Relaxed surfaces of LiInF4 (Pbcn)

Miller indices refer to the conventional cell with roughly a = 4.7 Å, b = 11.7 Å, c = 5.0 Å. A slab's termination, or an adsorbate's site, needn't be the most stable one. Unless it was free, the lattice is the bulk crystal's, which may come from another functional.

A (010) slab (16 F, 4 In and 4 Li atoms), relaxed in r2SCAN+rVV10:
24
Lattice="4.7432 0 0 0 4.9504 0 0 0 24.6618" pbc="T T F"
F 3.509 0.17 7.162
F 1.234 2.306 7.162
Li 0 3.713 7.32
In 2.372 1.238 8.436
F 3.727 2.838 8.746
F 1.016 4.587 8.746
F 3.42 0.387 10.107
F 1.323 2.088 10.107
In 0 3.713 10.415
Li 2.372 1.238 11.666
F 3.498 2.788 11.706
F 1.245 4.638 11.706
F 3.498 0.313 12.956
F 1.245 2.163 12.956
Li 2.372 3.713 12.995
In 0 1.238 14.247
F 3.42 2.862 14.555
F 1.323 4.563 14.555
F 3.727 0.363 15.916
F 1.016 2.112 15.916
In 2.372 3.713 16.225
Li 0 1.238 17.342
F 3.509 2.645 17.5
F 1.234 4.781 17.5

A (021) slab (48 F, 12 In and 12 Li atoms), relaxed in r2SCAN+rVV10:
72
Lattice="4.7432 0 0 0 15.2483 0 0 0 25.3921" pbc="T T F"
F 1.279 7.289 7.15
F 1.093 14.913 7.15
Li 0.049 5.861 7.625
Li 2.322 13.485 7.625
F 3.61 4.363 7.676
F 3.505 11.987 7.676
F 1.173 2.413 8.143
F 1.199 10.037 8.143
In 0.181 0.645 8.639
In 2.191 8.269 8.639
F 3.734 6.954 8.717
F 3.38 14.578 8.717
F 1.155 5.339 9.09
F 1.216 12.964 9.09
In 2.429 3.749 9.181
In 4.686 11.374 9.181
F 3.536 1.964 9.537
F 3.579 9.588 9.537
F 1.25 0.255 10.292
Li 4.73 6.334 10.316
F 1.122 7.879 10.292
Li 2.385 13.958 10.316
F 3.694 4.616 10.657
F 3.421 12.24 10.657
F 1.345 3.037 10.898
F 1.027 10.661 10.898
Li 2.382 1.301 11.357
Li 4.733 8.925 11.357
F 3.617 7.354 11.494
F 3.498 14.978 11.494
F 1.091 5.672 11.96
F 1.28 13.296 11.96
In 0.019 3.881 12.345
In 2.352 11.505 12.345
F 3.506 2.299 12.478
F 3.608 9.923 12.478
F 1.237 0.915 12.914
F 1.135 8.539 12.914
In 2.391 6.958 13.047
In 4.724 14.582 13.047
F 3.463 5.166 13.433
F 3.652 12.79 13.433
F 1.245 3.484 13.898
F 1.126 11.109 13.898
Li 2.361 1.913 14.035
Li 0.01 9.537 14.035
F 3.398 0.177 14.494
F 3.716 7.802 14.494
F 1.322 6.223 14.735
F 1.049 13.847 14.735
F 3.494 2.959 15.1
Li 2.358 4.504 15.076
F 3.621 10.584 15.1
Li 0.013 12.128 15.076
F 1.207 1.25 15.855
F 1.165 8.874 15.855
In 0.057 7.089 16.211
In 2.314 14.713 16.211
F 3.527 5.499 16.302
F 3.588 13.123 16.302
F 1.363 3.885 16.675
F 1.009 11.509 16.675
In 4.562 2.569 16.753
In 2.553 10.193 16.753
F 3.57 0.801 17.249
F 3.544 8.425 17.249
F 1.238 6.475 17.716
F 1.134 14.099 17.716
Li 2.421 4.977 17.767
Li 4.694 12.601 17.767
F 3.65 3.55 18.242
F 3.465 11.174 18.242

A (001) slab (48 F, 12 In and 12 Li atoms), relaxed in r2SCAN+rVV10:
72
Lattice="4.7432 0 0 0 11.5968 0 0 0 28.5406" pbc="T T F"
F 3.682 0.724 7.099
F 4.114 3.636 7.102
F 3.433 6.523 7.099
F 3.001 9.434 7.102
Li 4.481 5.256 7.884
Li 2.634 11.055 7.884
In 4.726 2.054 8.144
In 2.388 7.853 8.144
F 1.375 0.721 8.771
F 0.996 6.519 8.771
F 1.254 3.566 8.908
F 1.117 9.365 8.908
F 3.631 5.17 9.619
F 3.484 10.968 9.619
F 3.521 2.238 9.848
F 3.594 8.036 9.848
Li 2.371 0.661 10.492
Li 0.001 6.459 10.492
In 2.404 3.892 10.605
In 4.711 9.691 10.605
F 1.297 2.233 11.378
F 1.12 5.211 11.441
F 1.075 8.031 11.378
F 1.252 11.009 11.441
F 3.496 0.637 12.113
F 3.618 6.435 12.113
F 3.677 3.604 12.259
F 3.438 9.402 12.259
In 0.008 1.932 13.032
Li 0.007 5.165 13.026
In 2.364 7.73 13.032
Li 2.365 10.964 13.026
F 1.103 3.582 13.84
F 1.269 9.38 13.84
F 1.255 0.633 13.946
F 1.116 6.431 13.946
F 3.627 5.166 14.595
F 3.488 10.964 14.595
F 3.474 2.217 14.701
F 3.641 8.015 14.701
Li 2.379 0.633 15.515
In 2.379 3.866 15.509
Li 4.736 6.432 15.515
In 4.735 9.665 15.509
F 1.305 2.194 16.282
F 1.066 7.993 16.282
F 1.125 5.161 16.427
F 1.247 10.96 16.427
F 3.491 0.587 17.1
F 3.624 6.386 17.1
F 3.669 3.565 17.162
F 3.446 9.364 17.162
In 0.033 1.906 17.936
In 2.339 7.704 17.936
Li 4.742 5.137 18.049
Li 2.372 10.936 18.049
F 1.149 3.561 18.693
F 1.222 9.359 18.693
F 1.259 0.628 18.922
F 1.112 6.427 18.922
F 3.626 2.232 19.633
F 3.489 8.03 19.633
F 3.747 5.078 19.769
F 3.368 10.876 19.769
In 2.355 3.744 20.397
In 0.017 9.542 20.397
Li 2.11 0.542 20.657
Li 0.262 6.341 20.657
F 1.742 2.163 21.438
F 1.31 5.074 21.442
F 0.63 7.961 21.438
F 1.061 10.873 21.442

A (010) slab (32 F, 8 In and 8 Li atoms), relaxed in r2SCAN+rVV10 with the first 30 atoms held:
48
Lattice="4.7432 0 0 0 4.9504 0 0 0 36.2586" pbc="T T F"
Li 2.372 1.238 11.683
F 3.491 2.8 11.693
F 1.253 4.625 11.693
F 3.491 0.325 12.968
F 1.253 2.15 12.968
Li 2.372 3.713 12.978
In 0 1.238 14.266
F 3.454 2.896 14.55
F 1.29 4.53 14.55
F 3.661 0.421 15.91
F 1.082 2.054 15.91
In 2.372 3.713 16.194
Li 0 1.238 17.482
F 3.624 2.8 17.492
F 1.119 4.625 17.492
F 3.624 0.325 18.767
F 1.119 2.15 18.767
Li 0 3.713 18.777
In 2.372 1.238 20.064
F 3.661 2.896 20.349
F 1.082 4.53 20.349
F 3.454 0.421 21.708
F 1.29 2.054 21.708
In 0 3.713 21.993
Li 2.372 1.238 23.28
F 3.491 2.8 23.29
F 1.253 4.625 23.29
F 3.491 0.325 24.565
F 1.253 2.15 24.565
Li 2.372 3.713 24.575
F 3.509 0.17 7.159
F 1.234 2.305 7.159
Li 0 3.713 7.311
In 2.372 1.238 8.435
F 3.723 2.842 8.736
F 1.02 4.584 8.736
F 3.424 0.392 10.105
F 1.319 2.083 10.105
In 0 3.713 10.401
In 0 1.238 25.857
F 3.424 2.868 26.153
F 1.319 4.558 26.153
F 3.723 0.367 27.523
F 1.02 2.108 27.523
In 2.372 3.713 27.824
Li 0 1.238 28.947
F 3.509 2.645 29.1
F 1.234 4.78 29.1
